Relaxed structures: P63/mmc AgAlO2(11-20) on P63mc GaN(10-10)

1 cell of AgAlO2(11-20) on 4 of GaN(10-10), with [1-100] along [0001]; the film is strained by +4.3% and +4.1% in the plane and −1.6% along its normal. The learned potential PET-MAD placed the film on the substrate, for up to three pairs of terminations. DFT then relaxed up to 6 Å on each side of the interface, with the rest of the substrate held and the rest of the film rigid, and the same atoms of each slab alone.

The interface (26 Ag, 26 Al, 56 Ga, 56 N and 52 O atoms), relaxed in r2SCAN+rVV10:
216
Lattice="0 5.1828 0 -12.7295 0 0 0 0 50.4" pbc="T T F"
N -9.547 3.224 7.116
N -6.364 3.224 7.116
N -3.182 3.224 7.116
N 0 3.224 7.116
Ga -9.548 5.015 7.38
Ga -6.366 5.015 7.38
Ga -3.183 5.015 7.38
Ga -0.001 5.015 7.38
Ga -11.137 2.605 7.921
Ga -7.954 2.605 7.921
Ga -4.772 2.605 7.921
Ga -1.59 2.605 7.921
N -11.139 0.658 7.995
N -7.957 0.658 7.995
N -4.774 0.658 7.995
N -1.592 0.658 7.995
N -11.137 3.223 9.841
N -7.955 3.223 9.841
N -4.773 3.223 9.841
N -1.59 3.223 9.841
Ga -11.139 5.163 9.895
Ga -7.957 5.163 9.895
Ga -4.774 5.163 9.895
Ga -1.592 5.163 9.895
Ga -9.546 2.606 10.749
Ga -6.364 2.606 10.749
Ga -3.181 2.606 10.749
Ga 0.001 2.606 10.749
N -9.549 0.646 10.759
N -6.367 0.646 10.759
N -3.184 0.646 10.759
N -0.002 0.646 10.759
Ga -9.547 0 12.597
Ga -6.365 0 12.597
Ga -3.182 0 12.597
Ga 0 0 12.597
N -9.547 3.23 12.597
N -6.365 3.23 12.597
N -3.182 3.23 12.597
N 0 3.23 12.597
N -11.138 0.639 13.516
N -7.956 0.639 13.516
N -4.774 0.639 13.516
N -1.591 0.639 13.516
Ga -11.138 2.591 13.516
Ga -7.956 2.591 13.516
Ga -4.774 2.591 13.516
Ga -1.591 2.591 13.516
Ga -11.138 0 15.353
Ga -7.956 0 15.353
Ga -4.774 0 15.353
Ga -1.591 0 15.353
N -11.138 3.23 15.353
N -7.956 3.23 15.353
N -4.774 3.23 15.353
N -1.591 3.23 15.353
N -9.547 0.639 16.272
N -6.365 0.639 16.272
N -3.182 0.639 16.272
N 0 0.639 16.272
Ga -9.547 2.591 16.272
Ga -6.365 2.591 16.272
Ga -3.182 2.591 16.272
Ga 0 2.591 16.272
Ga -9.547 0 18.109
Ga -6.365 0 18.109
Ga -3.182 0 18.109
Ga 0 0 18.109
N -9.547 3.23 18.109
N -6.365 3.23 18.109
N -3.182 3.23 18.109
N 0 3.23 18.109
N -11.138 0.639 19.028
N -7.956 0.639 19.028
N -4.774 0.639 19.028
N -1.591 0.639 19.028
Ga -11.138 2.591 19.028
Ga -7.956 2.591 19.028
Ga -4.774 2.591 19.028
Ga -1.591 2.591 19.028
N -7.945 3.243 20.849
N -1.601 3.243 20.849
Ga -11.138 0.025 20.882
Ga -7.947 0.009 20.86
Ga -1.6 0.009 20.86
N -11.138 3.244 20.891
N -4.773 3.217 20.865
Ga -4.773 5.171 20.863
N -6.36 0.621 21.779
N -3.187 0.621 21.779
N -9.524 0.662 21.768
N -0.022 0.662 21.768
Ga -9.507 2.609 21.765
Ga -6.379 2.566 21.756
Ga -3.168 2.567 21.756
Ga -0.039 2.609 21.765
Ga -9.52 0.065 23.64
Ga -0.026 0.065 23.64
N -6.383 3.197 23.598
N -3.163 3.197 23.598
N -9.478 3.297 23.634
N -0.068 3.297 23.633
Ga -6.365 5.147 23.638
Ga -3.181 5.148 23.638
Ga -11.137 2.559 24.148
Ga -4.773 2.414 24.239
N -11.137 0.703 24.4
N -4.773 0.581 24.539
N -7.902 0.653 24.54
N -1.643 0.654 24.539
Ga -7.957 2.622 24.702
Ga -1.589 2.623 24.702
O -7.114 3.754 26.255
O -2.43 3.756 26.255
Ag -4.772 4.053 26.262
Al -7.979 0.301 26.393
Al -1.564 0.303 26.392
O -8.986 2.007 26.434
O -0.557 2.009 26.434
Ag -11.136 1.878 26.543
Ag -4.771 1.309 27.586
O -6.951 1.163 27.677
O -2.592 1.165 27.678
Al -7.989 2.91 27.701
Al -1.554 2.912 27.701
Ag -11.136 4.538 27.675
O -8.971 4.645 27.718
O -0.573 4.647 27.718
Al -7.949 0.325 29.14
Al -1.593 0.327 29.141
O -6.974 3.773 29.104
Ag -4.771 3.793 29.085
O -2.568 3.775 29.104
Ag -11.136 2.041 29.212
O -8.91 2.046 29.156
O -0.632 2.049 29.155
O -6.956 1.167 30.537
Ag -4.771 1.167 30.497
O -2.586 1.169 30.538
Al -7.944 2.909 30.537
Al -1.598 2.913 30.536
Ag -11.136 4.649 30.528
O -8.929 4.647 30.537
O -0.614 4.651 30.537
Al -7.954 0.315 31.949
Al -1.589 0.319 31.949
Ag -11.135 2.056 31.949
O -8.933 2.055 31.949
O -0.609 2.064 31.949
Ag -4.77 3.746 31.948
O -6.974 3.762 31.949
O -2.569 3.762 31.949
O -6.974 1.17 33.361
Ag -4.77 1.155 33.36
O -2.569 1.171 33.361
Al -7.954 2.906 33.36
Al -1.589 2.91 33.36
Ag -11.135 4.647 33.36
O -8.933 4.646 33.361
O -0.609 4.655 33.361
Al -7.954 0.315 34.772
Al -1.589 0.319 34.772
Ag -11.135 2.056 34.772
O -8.933 2.055 34.772
O -0.609 2.064 34.772
Ag -4.77 3.746 34.771
O -6.974 3.762 34.772
O -2.569 3.762 34.772
O -6.974 1.17 36.184
Ag -4.77 1.155 36.183
O -2.569 1.171 36.184
Al -7.954 2.906 36.183
Al -1.589 2.91 36.183
Ag -11.135 4.647 36.183
O -8.933 4.646 36.184
O -0.609 4.655 36.184
Al -7.954 0.315 37.595
Al -1.589 0.319 37.595
Ag -11.135 2.056 37.595
O -8.933 2.055 37.595
O -0.609 2.064 37.596
Ag -4.77 3.746 37.594
O -6.974 3.762 37.595
O -2.569 3.762 37.595
O -6.968 1.17 38.994
Ag -4.769 1.167 39.014
O -2.573 1.175 38.992
Al -7.954 2.907 39.031
Al -1.588 2.911 39.031
Ag -11.135 4.638 39.014
O -8.939 4.644 38.994
O -0.604 4.649 38.994
Al -7.953 0.314 40.35
Al -1.59 0.32 40.35
Ag -11.133 2.016 40.442
O -8.919 2.026 40.433
O -0.621 2.029 40.435
O -6.984 3.786 40.433
Ag -4.768 3.792 40.441
O -2.555 3.791 40.434
O -6.933 1.254 41.809
O -2.608 1.256 41.808
O -8.974 4.56 41.807
O -0.569 4.563 41.808
Ag -4.769 1.255 41.861
Ag -11.135 4.556 41.861
Al -7.953 2.907 41.971
Al -1.587 2.909 41.972
Al -7.955 0.316 42.975
Al -1.587 0.318 42.976
Ag -11.133 1.834 43.291
O -8.926 1.793 43.259
O -0.612 1.792 43.261
O -6.982 4.021 43.259
Ag -4.769 3.979 43.289
O -2.56 4.022 43.261

The strained slab of P63/mmc AgAlO2(11-20) alone (26 Ag, 26 Al and 52 O atoms), relaxed in r2SCAN+rVV10:
104
Lattice="0 5.1828 0 -12.7295 0 0 0 0 30.24" pbc="T T F"
O -8.922 1.798 6.632
O -0.617 1.8 6.631
Ag -11.134 1.856 6.603
O -6.982 4.023 6.63
Ag -4.769 3.966 6.604
O -2.557 4.026 6.63
Al -7.952 0.319 6.916
Al -1.587 0.321 6.916
Al -7.952 2.911 7.928
Al -1.587 2.913 7.927
Ag -4.769 1.254 8.035
Ag -11.135 4.567 8.035
O -6.93 1.252 8.085
O -2.609 1.255 8.085
O -8.975 4.569 8.086
O -0.565 4.571 8.086
Ag -11.135 2.024 9.448
Ag -4.77 3.797 9.448
Al -7.952 0.319 9.541
Al -1.588 0.322 9.541
O -8.923 2.033 9.453
O -0.617 2.036 9.453
O -6.981 3.788 9.454
O -2.558 3.79 9.453
O -6.967 1.175 10.896
Ag -4.77 1.173 10.881
O -2.574 1.178 10.895
Al -7.953 2.911 10.863
Al -1.588 2.914 10.863
Ag -11.135 4.644 10.881
O -8.939 4.646 10.895
O -0.603 4.65 10.896
Al -7.953 0.318 12.297
Al -1.589 0.322 12.297
Ag -11.135 2.059 12.297
O -8.933 2.059 12.297
O -0.609 2.067 12.297
Ag -4.77 3.749 12.296
O -6.974 3.765 12.297
O -2.568 3.765 12.297
O -6.974 1.174 13.709
Ag -4.77 1.158 13.708
O -2.568 1.174 13.709
Al -7.953 2.909 13.708
Al -1.589 2.914 13.708
O -8.933 4.65 13.709
Ag -11.135 4.651 13.708
O -0.609 4.659 13.709
Al -7.953 0.318 15.12
Al -1.589 0.322 15.12
Ag -11.135 2.059 15.12
O -8.933 2.059 15.12
O -0.609 2.067 15.121
Ag -4.77 3.749 15.119
O -6.974 3.765 15.12
O -2.568 3.765 15.12
O -6.974 1.174 16.532
Ag -4.77 1.158 16.531
O -2.568 1.174 16.532
Al -7.953 2.909 16.531
Al -1.589 2.914 16.531
O -8.933 4.65 16.532
Ag -11.135 4.651 16.531
O -0.609 4.659 16.532
Al -7.953 0.318 17.943
Al -1.589 0.322 17.943
Ag -11.135 2.059 17.943
O -8.933 2.059 17.943
O -0.609 2.067 17.944
Ag -4.77 3.749 17.942
O -6.974 3.765 17.943
O -2.568 3.765 17.943
O -6.968 1.174 19.342
O -2.573 1.178 19.34
O -8.938 4.647 19.342
O -0.603 4.653 19.342
Ag -4.769 1.171 19.362
Al -7.954 2.91 19.379
Al -1.587 2.915 19.38
Ag -11.134 4.641 19.362
Al -7.953 0.318 20.698
Al -1.589 0.323 20.698
Ag -11.133 2.02 20.791
O -8.919 2.029 20.781
O -0.62 2.033 20.783
O -6.984 3.79 20.781
Ag -4.768 3.796 20.79
O -2.555 3.794 20.782
O -6.933 1.257 22.157
Ag -4.769 1.258 22.209
O -2.608 1.259 22.156
Ag -11.134 4.56 22.209
O -8.974 4.564 22.155
O -0.568 4.567 22.156
Al -7.953 2.91 22.319
Al -1.587 2.913 22.32
Al -7.954 0.319 23.323
Al -1.587 0.321 23.324
Ag -11.132 1.838 23.639
O -8.926 1.797 23.607
O -0.612 1.796 23.609
O -6.982 4.025 23.607
Ag -4.769 3.982 23.637
O -2.559 4.025 23.609
